Relaxed structures: Pm-3n Nb3Ge(100) on P-3m1 Ge2Sb2Te5(0001)

3 cells of Nb3Ge(100) on 5 of Ge2Sb2Te5(0001), with [011] along [1-100]; the film is strained by +1.2% and −2.6% in the plane and +0.7% along its normal. The learned potential PET-MAD placed the film on the substrate, for up to three pairs of terminations. DFT then relaxed up to 6 Å on each side of the interface, with the rest of the substrate held and the rest of the film rigid, and the same atoms of each slab alone.

The interface (35 Ge, 45 Nb, 20 Sb and 50 Te atoms), relaxed in r2SCAN+rVV10:
150
Lattice="0 7.3495 0 -10.6082 -3.6748 0 0 0 60.48" pbc="T T F"
Te -8.483 -2.448 7.664
Te -10.605 1.227 7.664
Te -6.362 1.227 7.664
Te -2.118 1.227 7.664
Te -4.24 4.902 7.664
Sb -10.603 -3.671 9.369
Sb -8.481 0.004 9.369
Sb -4.238 0.004 9.369
Sb -6.359 3.679 9.369
Sb -2.116 3.679 9.369
Te -10.606 -1.223 11.385
Te -6.363 -1.223 11.385
Te -8.485 2.452 11.385
Te -4.241 2.452 11.385
Te -2.12 6.127 11.385
Ge -8.486 -2.45 13.045
Ge -6.365 1.225 13.045
Ge -2.122 1.225 13.045
Ge -4.243 4.9 13.045
Ge 0 4.9 13.045
Te -8.486 0 14.764
Te -4.243 0 14.764
Te 0 0 14.764
Te -6.365 3.675 14.764
Te -2.122 3.675 14.764
Ge -6.365 -1.225 16.483
Ge -8.486 2.45 16.483
Ge -4.243 2.45 16.483
Ge 0 2.45 16.483
Ge -2.122 6.125 16.483
Te -8.486 -2.45 18.142
Te -6.365 1.225 18.142
Te -2.122 1.225 18.142
Te -4.243 4.9 18.142
Te 0 4.9 18.142
Sb -8.486 0 20.171
Sb -4.243 0 20.171
Sb 0 0 20.171
Sb -6.365 3.675 20.171
Sb -2.122 3.675 20.171
Te -6.365 -1.225 21.874
Te -8.486 2.45 21.874
Te -4.243 2.45 21.874
Te 0 2.45 21.874
Te -2.122 6.125 21.874
Te -8.486 -2.45 24.984
Te -6.365 1.225 24.984
Te -2.122 1.225 24.984
Te -4.243 4.9 24.984
Te 0 4.9 24.984
Sb -8.486 0 26.687
Sb -4.243 0 26.687
Sb 0 0 26.687
Sb -6.365 3.675 26.687
Sb -2.122 3.675 26.687
Te -6.365 -1.225 28.716
Te -8.486 2.45 28.716
Te -4.243 2.45 28.716
Te 0 2.45 28.716
Te -2.122 6.125 28.716
Ge -8.486 -2.45 30.375
Ge -6.365 1.225 30.375
Ge -2.122 1.225 30.375
Ge -4.243 4.9 30.375
Ge 0 4.9 30.375
Te -8.486 0 32.094
Te -4.243 0 32.094
Te 0 0 32.094
Te -6.365 3.675 32.094
Te -2.122 3.675 32.094
Ge -6.365 -1.225 33.813
Ge -8.486 2.45 33.813
Ge -4.243 2.45 33.813
Ge 0 2.45 33.813
Ge -2.122 6.125 33.813
Te -4.261 4.872 35.203
Te -8.49 -2.464 35.424
Te -6.392 1.221 35.407
Te -2.126 1.203 35.518
Te -10.542 1.227 35.75
Sb -10.601 -3.535 37.02
Sb -8.266 0.141 37.438
Sb -5.637 3.951 37.65
Sb -4.739 -0.592 38.27
Sb -2.981 4.527 38.592
Te -7.376 1.87 39.563
Te -3.48 1.609 40.23
Te -0.603 6.007 40.233
Te -6.842 -2.193 40.269
Te -10.06 -1.022 40.29
Nb -5.655 0.138 41.095
Nb -9.046 3.708 41.243
Nb -1.986 3.712 41.235
Nb -8.251 -1.055 42.724
Nb -10 0.818 42.699
Nb -4.645 2.641 42.719
Nb -2.927 0.819 42.838
Ge -7.322 1.73 42.793
Ge -3.786 5.403 42.793
Ge -0.321 1.668 42.928
Nb -6.383 4.489 42.889
Nb -1.192 6.313 42.896
Nb -5.561 -0.104 43.863
Nb -9.086 3.539 43.874
Nb -2.035 3.56 43.924
Ge -7.328 -1.948 45.337
Nb -9.971 -1.055 45.31
Nb -8.208 0.801 45.281
Ge -3.797 1.719 45.33
Nb -6.441 2.611 45.297
Nb -4.662 4.486 45.331
Ge -0.24 5.384 45.343
Nb -2.928 6.282 45.335
Nb -1.147 0.811 45.375
Nb -5.542 -0.129 46.587
Nb -9.08 3.546 46.578
Nb -2.013 3.552 46.605
Nb -8.195 -1.037 47.897
Nb -9.985 0.783 47.9
Nb -2.913 0.783 47.9
Ge -7.322 1.708 47.897
Ge -0.249 1.708 47.897
Nb -4.659 2.638 47.897
Nb -6.449 4.458 47.9
Ge -3.786 5.383 47.897
Nb -1.123 6.313 47.897
Nb -5.556 -0.13 49.208
Nb -9.092 3.544 49.208
Nb -2.019 3.544 49.208
Ge -7.327 -1.968 50.403
Ge -3.791 1.707 50.403
Ge -0.255 5.381 50.403
Nb -9.985 -1.034 50.464
Nb -8.196 0.781 50.461
Nb -1.124 0.781 50.461
Nb -6.449 2.641 50.464
Nb -4.66 4.456 50.461
Nb -2.913 6.316 50.464
Nb -5.559 -0.125 51.903
Nb -9.095 3.55 51.903
Nb -2.023 3.55 51.903
Nb -8.185 -1.095 52.898
Nb -10.003 0.833 52.9
Nb -2.931 0.833 52.9
Ge -7.324 1.714 52.904
Ge -0.252 1.714 52.904
Nb -4.649 2.58 52.898
Nb -6.467 4.507 52.9
Ge -3.788 5.388 52.904
Nb -1.113 6.255 52.898

The strained slab of Pm-3n Nb3Ge(100) alone (15 Ge and 45 Nb atoms), relaxed in r2SCAN+rVV10:
60
Lattice="0 7.3495 0 -10.6082 -3.6748 0 0 0 25.6" pbc="T T F"
Nb -5.543 -0.116 7.129
Nb -9.079 3.558 7.129
Nb -2.006 3.558 7.129
Ge -7.31 1.721 8.319
Ge -0.238 1.721 8.319
Ge -3.774 5.396 8.319
Nb -8.146 -1.042 8.409
Nb -10.009 0.809 8.409
Nb -2.937 0.809 8.409
Nb -4.611 2.632 8.409
Nb -6.473 4.484 8.409
Nb -1.074 6.307 8.409
Nb -5.542 -0.116 9.556
Nb -9.078 3.558 9.556
Nb -2.006 3.558 9.556
Ge -7.309 -1.954 10.942
Nb -9.95 -1.026 10.897
Nb -8.206 0.793 10.897
Nb -1.133 0.793 10.897
Ge -3.773 1.721 10.942
Nb -6.414 2.649 10.897
Nb -4.67 4.467 10.897
Ge -0.237 5.396 10.942
Nb -2.878 6.324 10.897
Nb -5.541 -0.116 12.199
Nb -9.078 3.558 12.199
Nb -2.005 3.559 12.199
Nb -8.183 -1.025 13.479
Nb -9.973 0.795 13.482
Nb -2.901 0.795 13.482
Ge -7.309 1.72 13.479
Ge -0.237 1.72 13.479
Nb -4.647 2.65 13.479
Nb -6.437 4.47 13.482
Ge -3.773 5.395 13.479
Nb -1.111 6.324 13.479
Nb -5.543 -0.119 14.79
Nb -9.079 3.556 14.79
Nb -2.007 3.556 14.79
Ge -7.315 -1.956 15.984
Nb -9.973 -1.022 16.046
Nb -8.184 0.793 16.043
Nb -1.112 0.793 16.043
Ge -3.779 1.718 15.984
Nb -6.437 2.652 16.046
Nb -4.648 4.468 16.043
Ge -0.243 5.393 15.984
Nb -2.901 6.327 16.046
Nb -5.547 -0.113 17.484
Nb -9.083 3.562 17.484
Nb -2.011 3.562 17.484
Nb -8.172 -1.083 18.479
Nb -9.991 0.844 18.481
Nb -2.919 0.844 18.481
Ge -7.312 1.725 18.486
Ge -0.24 1.726 18.486
Nb -4.636 2.592 18.479
Nb -6.455 4.519 18.481
Ge -3.776 5.4 18.486
Nb -1.1 6.267 18.479

The interface (35 Ge, 45 Nb, 20 Sb and 50 Te atoms), relaxed in r2SCAN+rVV10:
150
Lattice="0 7.3495 0 -10.6082 -3.6748 0 0 0 60.48" pbc="T T F"
Te -8.483 -2.448 7.459
Te -10.605 1.227 7.459
Te -6.362 1.227 7.459
Te -2.118 1.227 7.459
Te -4.24 4.902 7.459
Sb -10.603 -3.671 9.165
Sb -8.481 0.004 9.165
Sb -4.238 0.004 9.165
Sb -6.359 3.679 9.165
Sb -2.116 3.679 9.165
Te -10.606 -1.223 11.181
Te -6.363 -1.223 11.181
Te -8.485 2.452 11.181
Te -4.241 2.452 11.181
Te -2.12 6.127 11.181
Ge -8.486 -2.45 12.84
Ge -6.365 1.225 12.84
Ge -2.122 1.225 12.84
Ge -4.243 4.9 12.84
Ge 0 4.9 12.84
Te -8.486 0 14.559
Te -4.243 0 14.559
Te 0 0 14.559
Te -6.365 3.675 14.559
Te -2.122 3.675 14.559
Ge -6.365 -1.225 16.278
Ge -8.486 2.45 16.278
Ge -4.243 2.45 16.278
Ge 0 2.45 16.278
Ge -2.122 6.125 16.278
Te -8.486 -2.45 17.937
Te -6.365 1.225 17.937
Te -2.122 1.225 17.937
Te -4.243 4.9 17.937
Te 0 4.9 17.937
Sb -8.486 0 19.967
Sb -4.243 0 19.967
Sb 0 0 19.967
Sb -6.365 3.675 19.967
Sb -2.122 3.675 19.967
Te -6.365 -1.225 21.669
Te -8.486 2.45 21.669
Te -4.243 2.45 21.669
Te 0 2.45 21.669
Te -2.122 6.125 21.669
Te -8.486 -2.45 24.78
Te -6.365 1.225 24.78
Te -2.122 1.225 24.78
Te -4.243 4.9 24.78
Te 0 4.9 24.78
Sb -8.486 0 26.482
Sb -4.243 0 26.482
Sb 0 0 26.482
Sb -6.365 3.675 26.482
Sb -2.122 3.675 26.482
Te -6.365 -1.225 28.512
Te -8.486 2.45 28.512
Te -4.243 2.45 28.512
Te 0 2.45 28.512
Te -2.122 6.125 28.512
Ge -8.486 -2.45 30.171
Ge -6.365 1.225 30.171
Ge -2.122 1.225 30.171
Ge -4.243 4.9 30.171
Ge 0 4.9 30.171
Te -8.486 0 31.89
Te -4.243 0 31.89
Te 0 0 31.89
Te -6.365 3.675 31.89
Te -2.122 3.675 31.89
Ge -6.365 -1.225 33.608
Ge -8.486 2.45 33.608
Ge -4.243 2.45 33.608
Ge 0 2.45 33.608
Ge -2.122 6.125 33.608
Te -8.532 -2.442 35.162
Te -0.073 4.87 35.201
Te -2.127 1.21 35.281
Te -6.265 1.27 35.262
Te -4.247 4.929 35.338
Sb -4.205 0.013 36.828
Sb -8.818 0.945 37.477
Sb -9.475 3.835 37.637
Sb -0.918 3.751 37.912
Sb -6.58 3.887 38.214
Te -6.802 -0.948 39.424
Te -1.598 6.009 39.507
Te -4.051 2.37 39.557
Te -0.108 1.968 40.365
Te -7.976 2.409 40.357
Nb -8.431 -2.212 41.929
Nb -10.325 3.223 41.871
Nb -4.926 1.42 42.063
Nb -3.238 3.273 42.094
Nb -1.489 5.064 42.135
Nb -6.692 -0.37 42.171
Ge -2.374 0.442 42.315
Ge -9.389 0.518 42.309
Ge -5.806 4.272 42.295
Nb -4.09 -1.325 43.25
Nb -0.579 2.319 43.163
Nb -7.583 2.395 43.183
Ge -9.381 -3.168 44.535
Nb -8.529 -0.432 44.648
Nb -6.719 -2.229 44.687
Nb -1.438 -0.427 44.67
Ge -5.838 0.523 44.68
Nb -10.239 1.448 44.662
Nb -3.165 1.45 44.697
Nb -4.994 3.253 44.682
Ge -2.316 4.177 44.677
Nb -4.078 -1.325 45.927
Nb -0.532 2.337 45.881
Nb -7.629 2.352 45.894
Nb -8.51 -2.242 47.217
Nb -6.721 -0.418 47.215
Ge -9.384 0.507 47.215
Ge -2.312 0.507 47.215
Nb -4.974 1.433 47.217
Nb -10.257 3.257 47.215
Nb -3.185 3.257 47.215
Ge -5.848 4.182 47.215
Nb -1.438 5.107 47.217
Nb -4.081 -1.329 48.519
Nb -7.617 2.345 48.519
Nb -0.544 2.345 48.519
Ge -9.385 -3.169 49.73
Ge -5.849 0.506 49.73
Ge -2.313 4.181 49.73
Nb -6.729 -2.239 49.812
Nb -8.505 -0.421 49.814
Nb -1.433 -0.421 49.814
Nb -10.265 1.436 49.812
Nb -3.193 1.436 49.812
Nb -4.969 3.253 49.814
Nb -4.078 -1.334 51.171
Nb -7.614 2.341 51.171
Nb -0.542 2.341 51.171
Nb -8.549 -2.264 52.323
Nb -6.687 -0.391 52.311
Nb -5.013 1.41 52.323
Nb -10.223 3.284 52.311
Nb -3.151 3.284 52.311
Nb -1.477 5.085 52.323
Ge -9.388 0.508 52.356
Ge -2.316 0.508 52.356
Ge -5.852 4.183 52.356
Nb -4.082 -1.33 53.584
Nb -7.618 2.345 53.584
Nb -0.545 2.345 53.584

The strained slab of Pm-3n Nb3Ge(100) alone (15 Ge and 45 Nb atoms), relaxed in r2SCAN+rVV10:
60
Lattice="0 7.3495 0 -10.6082 -3.6748 0 0 0 25.6" pbc="T T F"
Ge -9.474 0.563 7.048
Ge -2.402 0.563 7.048
Ge -5.938 4.237 7.048
Nb -8.619 -2.23 7.119
Nb -6.793 -0.319 7.119
Nb -5.083 1.444 7.119
Nb -10.329 3.356 7.118
Nb -3.257 3.355 7.119
Nb -1.547 5.119 7.119
Nb -4.17 -1.275 8.084
Nb -7.706 2.4 8.084
Nb -0.634 2.4 8.084
Ge -9.474 -3.113 9.609
Nb -6.809 -2.185 9.559
Nb -8.603 -0.365 9.559
Nb -1.531 -0.365 9.558
Ge -5.938 0.562 9.609
Nb -10.345 1.49 9.559
Nb -3.273 1.49 9.559
Nb -5.067 3.309 9.559
Ge -2.402 4.237 9.609
Nb -4.17 -1.276 10.82
Nb -7.706 2.399 10.82
Nb -0.634 2.399 10.82
Nb -8.6 -2.187 12.12
Nb -6.812 -0.363 12.117
Ge -9.475 0.562 12.118
Ge -2.403 0.561 12.118
Nb -5.064 1.487 12.12
Nb -10.348 3.312 12.117
Nb -3.276 3.312 12.117
Ge -5.939 4.236 12.118
Nb -1.528 5.162 12.12
Nb -4.171 -1.275 13.422
Nb -7.707 2.4 13.422
Nb -0.635 2.4 13.422
Ge -9.475 -3.114 14.633
Ge -5.939 0.561 14.633
Ge -2.403 4.236 14.633
Nb -6.82 -2.184 14.715
Nb -8.595 -0.367 14.717
Nb -1.523 -0.367 14.717
Nb -10.356 1.49 14.715
Nb -3.284 1.49 14.715
Nb -5.059 3.308 14.717
Nb -4.169 -1.279 16.074
Nb -7.705 2.395 16.074
Nb -0.633 2.396 16.074
Nb -8.64 -2.21 17.226
Nb -6.777 -0.336 17.214
Nb -5.104 1.465 17.226
Nb -10.313 3.339 17.214
Nb -3.241 3.339 17.214
Nb -1.568 5.14 17.226
Ge -9.479 0.563 17.259
Ge -2.406 0.563 17.259
Ge -5.942 4.237 17.259
Nb -4.172 -1.275 18.487
Nb -7.708 2.4 18.487
Nb -0.636 2.4 18.487
